Relaxed surfaces of LiNaZr3HfN6 (P3112)

Miller indices refer to the conventional cell with roughly a = 5.6 Å, c = 15.7 Å. A slab's termination, or an adsorbate's site, needn't be the most stable one. Unless it was free, the lattice is the bulk crystal's, which may come from another functional.

A (2-1-14) slab (15 Hf, 15 Li, 90 N, 15 Na and 45 Zr atoms), relaxed in PBEsol:
180
Lattice="9.6665 0 0 0 19.2742 0 0 0 24.3478" pbc="T T F"
Na 1.013 2.125 7.304
Na 7.469 8.574 7.309
Na 0.993 14.964 7.264
N 2.823 0.423 7.524
N 5.807 0.439 7.525
N 2.577 6.86 7.542
N 2.82 13.26 7.543
N 5.8 13.3 7.535
N 9.267 6.849 7.576
Zr 4.349 2.003 7.719
N 5.809 3.745 7.7
N 2.759 3.816 7.722
Zr 4.296 5.365 7.704
Zr 7.609 5.396 7.679
N 9.302 10.184 7.687
Zr 4.268 11.697 7.742
Hf 1.077 11.78 7.735
Zr 7.437 11.869 7.679
Li 7.427 14.977 7.74
N 2.762 16.65 7.722
N 5.857 16.638 7.741
N 9.109 16.808 7.663
Zr 1.096 18.234 7.668
Hf 7.51 18.214 7.697
N 9.094 0.359 7.777
Li 7.422 2.046 7.758
N 9.141 3.967 7.751
Hf 1.109 5.342 7.79
N 5.899 6.765 7.78
Zr 1.073 8.431 7.755
Li 4.195 8.455 7.814
N 2.627 10.199 7.76
N 5.928 10.387 7.751
N 9.149 13.162 7.766
Zr 4.271 14.803 7.753
Zr 4.299 18.181 7.773
N 7.462 5.254 9.737
N 1.039 18.115 9.717
N 7.588 18.082 9.746
N 4.319 2.231 9.809
Zr 9.106 3.713 9.832
N 4.427 5.253 9.788
Zr 5.916 6.955 9.845
N 1.055 8.645 9.847
N 1.009 11.705 9.772
N 7.6 11.675 9.752
N 4.252 15.038 9.822
Zr 9.141 16.532 9.76
Li 2.648 0.466 9.852
Na 5.932 0.477 9.932
Zr 9.163 0.549 9.851
Zr 2.661 3.634 9.874
Hf 5.929 3.696 9.876
N 1.098 5.165 9.896
Li 9.135 6.927 9.901
Zr 2.696 10.126 9.913
Hf 5.927 10.142 9.854
Zr 9.077 10.086 9.868
N 4.267 11.579 9.889
Li 2.669 13.339 9.866
Zr 9.154 13.358 9.88
Hf 2.63 16.511 9.86
Zr 5.974 16.521 9.874
N 4.259 18.02 9.92
N 1.004 2.11 10.031
N 7.623 2.178 9.995
Na 2.722 6.895 9.958
N 4.414 8.57 10.008
N 7.438 8.605 10.023
Na 5.905 13.327 9.955
N 1.002 15.02 10.007
N 7.605 15.031 9.999
N 2.618 3.618 12.019
N 2.781 16.471 12.02
N 5.808 16.496 12.025
N 5.9 3.539 12.114
N 9.278 3.669 12.133
N 2.784 10.055 12.07
N 5.817 10.125 12.074
N 9.092 13.48 12.106
Zr 4.311 18.17 12.109
N 9.133 0.658 12.198
Hf 1.07 2.095 12.173
Zr 4.296 2.111 12.171
Zr 7.514 2.078 12.175
Zr 1.032 5.308 12.174
Li 4.316 5.308 12.174
Na 7.526 5.308 12.174
N 9.278 6.947 12.215
N 5.9 7.078 12.234
Hf 1.07 8.521 12.175
Zr 4.296 8.505 12.177
Zr 7.514 8.538 12.173
N 9.133 9.959 12.15
Na 1.056 11.741 12.186
Zr 4.311 11.721 12.238
Li 7.528 11.758 12.188
Zr 1.072 14.945 12.174
Zr 4.278 14.945 12.174
Hf 7.551 14.945 12.174
N 9.092 16.411 12.242
Li 7.528 18.133 12.16
Na 1.056 18.15 12.162
N 5.817 0.491 12.274
N 2.784 0.561 12.278
N 2.618 6.999 12.329
N 2.781 13.42 12.328
N 5.808 13.395 12.322
N 4.414 2.047 14.34
N 7.438 2.011 14.325
N 1.004 8.506 14.317
N 1.002 14.871 14.341
N 7.605 14.86 14.349
Zr 2.696 0.491 14.435
Na 2.722 3.721 14.39
Li 9.135 3.689 14.447
N 7.623 8.439 14.353
Na 5.932 10.139 14.416
N 4.259 11.871 14.427
Na 5.905 16.564 14.393
Hf 5.927 0.475 14.494
Zr 9.077 0.531 14.479
N 1.055 1.971 14.501
Zr 5.916 3.662 14.502
N 1.098 5.451 14.452
Hf 5.929 6.92 14.472
Zr 9.106 6.903 14.516
Zr 2.661 6.982 14.474
N 4.319 8.385 14.539
Zr 9.163 10.068 14.497
Li 2.648 10.15 14.496
Hf 2.63 13.38 14.487
Zr 5.974 13.37 14.474
N 4.252 14.853 14.526
Zr 9.154 16.533 14.467
Li 2.669 16.552 14.481
N 4.267 18.312 14.459
N 4.427 5.364 14.559
N 7.462 5.362 14.611
N 1.039 11.776 14.631
N 7.588 11.808 14.601
Zr 9.141 13.359 14.587
N 1.009 18.186 14.576
N 7.6 18.216 14.596
Li 4.195 2.162 16.534
N 5.928 0.229 16.597
N 2.627 0.418 16.588
Zr 1.073 2.185 16.593
N 5.899 3.852 16.568
Hf 1.109 5.275 16.558
Zr 4.296 5.252 16.644
N 9.141 6.65 16.597
N 2.759 6.801 16.626
N 5.809 6.871 16.648
Zr 4.349 8.614 16.628
Li 7.422 8.571 16.59
N 9.094 10.258 16.571
Zr 4.299 11.71 16.574
N 2.762 13.241 16.626
N 5.857 13.253 16.606
Li 7.427 14.914 16.608
Zr 4.271 15.088 16.595
N 9.149 16.729 16.582
Hf 1.077 18.111 16.612
Zr 4.268 18.194 16.606
N 9.302 0.433 16.661
Zr 7.609 5.221 16.669
Zr 1.096 11.657 16.68
Hf 7.51 11.676 16.651
N 9.109 13.083 16.685
Zr 7.437 18.021 16.669
N 2.577 3.757 16.806
N 9.267 3.767 16.771
N 2.823 10.194 16.824
N 5.807 10.177 16.823
N 2.82 16.63 16.805
N 5.8 16.591 16.813
Na 7.469 2.043 17.038
Na 1.013 8.491 17.044
Na 0.993 14.927 17.084

A (2-1-13) slab (15 Hf, 15 Li, 90 N, 15 Na and 45 Zr atoms), relaxed in PBEsol with the first 66 atoms held:
180
Lattice="9.6665 0 0 4.8332 17.8042 0 0 0 27.4873" pbc="T T F"
N 7.617 10 11.476
N 4.29 9.921 11.596
Zr 2.686 8.496 11.773
Hf 5.91 8.497 11.77
Zr 9.107 8.477 11.809
N 10.726 7.059 11.943
N 4.422 6.955 12.041
N 7.433 6.995 12.092
Na 2.685 5.309 12.184
Zr 5.864 5.309 12.184
Li 9.141 5.309 12.184
N 7.433 3.624 12.276
N 4.422 3.664 12.327
N 1.06 3.56 12.426
Zr 2.686 2.123 12.595
Hf 5.91 2.121 12.599
Zr 9.107 2.142 12.56
N 4.29 0.697 12.773
N 0.985 0.553 12.918
N 7.617 0.618 12.893
Li 7.513 16.737 13.014
Na 10.741 16.741 13.005
Zr 13.984 16.759 12.972
N 5.823 15.072 13.096
N 12.443 15.051 13.107
N 9.093 15.023 13.284
Zr 4.295 13.555 13.416
Hf 7.513 13.555 13.416
Zr 10.786 13.555 13.416
N 9.093 12.087 13.547
N 5.823 12.039 13.735
N 12.443 12.06 13.725
Li 7.513 10.374 13.817
Na 10.741 10.369 13.826
N 2.783 8.688 13.939
N 5.818 8.754 13.913
Zr 4.318 10.352 13.859
N 9.123 8.609 14.059
Zr 7.519 7.183 14.236
Hf 10.743 7.185 14.233
Zr 4.273 7.165 14.271
N 5.893 5.747 14.406
N 9.255 5.643 14.504
Li 4.308 3.997 14.647
Na 7.518 3.997 14.647
Zr 10.698 3.997 14.647
N 2.599 5.683 14.555
N 2.599 2.312 14.739
N 9.255 2.352 14.79
N 5.893 2.248 14.888
Zr 4.273 0.83 15.023
Hf 1.077 0.809 15.062
Zr 7.519 0.811 15.058
N 13.957 17.189 15.236
Zr 9.151 15.447 15.435
N 10.652 17.045 15.381
N 7.617 17.11 15.355
Na 5.907 15.429 15.468
Li 12.346 15.425 15.477
N 7.61 13.739 15.569
N 10.656 13.76 15.559
N 4.259 13.711 15.747
Zr 5.953 12.243 15.879
Zr 9.129 12.243 15.879
Hf 12.346 12.243 15.879
N 4.259 10.775 16.01
N 10.7 6.01 7.522
Na 5.841 1.673 7.691
Zr 2.567 4.496 7.673
Zr 9.21 4.545 7.742
N 7.819 3.032 7.984
N 1.02 3.12 7.995
N 4.088 3.253 7.952
Li 2.693 1.524 8.247
N 5.829 17.608 8.208
Zr 9.131 1.398 8.307
N 12.494 17.626 8.261
Na 10.656 12.982 8.548
Zr 10.757 16.266 8.544
N 9.101 17.641 8.452
Hf 7.52 16.232 8.566
Zr 13.983 16.167 8.642
N 9.125 14.83 8.728
N 5.851 14.609 8.834
N 12.443 14.641 8.817
N 5.791 11.319 9.038
Li 7.427 12.989 9.036
N 12.47 11.308 9.067
Zr 4.282 12.875 9.076
N 9.122 11.26 9.29
Zr 4.297 9.8 9.433
Zr 7.478 9.895 9.394
Hf 10.766 9.954 9.428
Zr 10.73 6.74 9.462
Na 7.43 6.665 9.575
N 2.606 8.337 9.606
N 9.257 8.347 9.561
N 5.908 8.455 9.635
N 2.591 4.93 9.706
N 9.212 4.937 9.744
Li 4.422 6.693 9.937
Zr 4.312 3.529 9.955
Zr 7.428 3.457 10.05
N 5.919 4.914 10.116
Hf 1.103 3.441 10.219
N 9.174 1.968 10.339
N 2.76 1.95 10.446
N 5.841 1.868 10.449
Li 7.446 0.207 10.528
Zr 4.338 0.367 10.468
Na 1.119 0.228 10.596
N 7.577 16.346 10.617
N 10.717 16.392 10.594
Zr 9.146 14.853 10.84
N 13.94 16.308 10.814
Zr 5.983 14.843 10.942
Hf 12.303 14.829 10.929
N 4.255 13.349 11.108
Li 12.332 11.693 11.346
N 7.613 13.361 11.272
N 10.671 13.359 11.279
Na 5.918 11.669 11.409
Zr 9.145 11.722 11.361
N 10.696 10.076 11.463
Na 5.932 9.056 16.24
N 7.569 10.739 16.208
N 10.72 10.716 16.242
Zr 9.155 8.992 16.31
Li 2.62 9.103 16.296
N 7.62 7.392 16.409
N 10.672 7.454 16.377
N 4.319 7.338 16.575
Hf 5.92 5.841 16.679
Zr 9.093 5.89 16.745
Zr 2.642 5.955 16.69
N 10.758 4.465 16.907
Na 2.732 2.729 17.018
Li 9.123 2.737 17.041
N 4.422 4.353 17.007
N 7.461 4.371 17.061
Zr 5.912 2.561 17.21
N 1.056 1.012 17.294
N 4.437 0.97 17.333
N 7.412 0.962 17.268
Hf 10.795 17.114 17.391
N 9.152 15.856 17.564
Zr 7.66 17.288 17.581
Zr 13.883 17.32 17.569
N 12.463 15.78 17.704
Li 7.583 13.976 17.778
Zr 4.217 14.082 17.775
N 5.818 12.498 18.014
N 12.476 12.503 18.032
N 9.092 12.293 18.103
Zr 4.3 10.849 18.198
Hf 7.524 10.884 18.247
Na 10.642 14.108 18.196
N 5.826 15.78 18.154
Zr 10.717 10.871 18.277
N 9.094 9.49 18.37
Zr 4.349 7.79 18.617
Li 7.446 7.782 18.587
N 5.807 9.447 18.627
N 2.804 9.476 18.631
N 5.803 6.159 18.848
N 9.111 5.97 18.864
N 2.78 6.129 18.861
Hf 10.759 4.648 19.014
Zr 4.295 4.526 19.068
Zr 7.594 4.537 19.106
Na 10.678 7.83 19.052
Zr 1.064 1.629 19.282
N 5.889 3.125 19.251
Li 3.965 1.613 19.391
N 2.586 3.176 19.407
N 9.25 3.178 19.405
N 7.331 17.789 19.692
N 14.204 17.779 19.734
Na 7.581 1.474 19.881
Hf 5.934 16.476 20.016
